Tetragonal LaRhTl4Si2 from first principles

This crystal was derived from LaRhAl4Si2 (P4/mmm; itself a constructed crystal) by replacing Al by Tl.

We optimised the atoms and lattice with plane-wave r2SCAN in our DFT code, keeping the symmetry. For comparison we relaxed it with the hybrid HSE06 (our DFT code), PBEsol (our DFT code) and the machine-learned potential PET-MAD-S 1.6.

Computing times, on virtual CPUs of a shared AMD EPYC server
Method | k-points | One run
r2SCAN (our DFT code) | 9×9×5 | 72 s on 1 CPU
r2SCAN (GPAW) | 9×9×5 | not given
PBEsol (our DFT code) | 9×9×5 | 44 s on 1 CPU
r2SCAN+SOC (our DFT code) | 9×9×5 | 66 s on 2 CPUs
HSE06 (our DFT code) | 9×9×5 | 74 s on 8 CPUs
PET-MAD-S 1.6 | n/a | under 1 s on 1 CPU
One run is the wall time to compute the 8-atom cell from scratch, at fixed geometry with those k-points, plus any analysis of its bands, orbitals and charges, which differs between methods.

{"space_group": "P4/mmm (No. 123)", "abc_angstrom": [4.657, 4.657, 8.855], "angles": [90, 90, 90], "sites": [["Tl", "4i", 0, 0.5, 0.3209], ["Si", "2h", 0.5, 0.5, 0.1265], ["Rh", "1b", 0, 0, 0.5], ["La", "1a", 0, 0, 0]]}

Property | r2SCAN | HSE06 | PBEsol | PET-MAD-S 1.6
Formation energy (eV/atom) | −0.086 | −0.114 | −0.083 | −0.122
Volume per atom (Å³) | 24.01 | 23.68 | 23.18 | 23.87
Bulk modulus (GPa) | 62 | 66 | 70 | 63
Shear modulus (GPa) | 13 | 13 | 16 | 19
Highest TO phonon at Γ (cm⁻¹) | n/a | 475 | 472 | 470

It has no band gap in r2SCAN. It has none in HSE06 either.

At 0 K, PBEsol finds no imaginary vibration at the zone centre.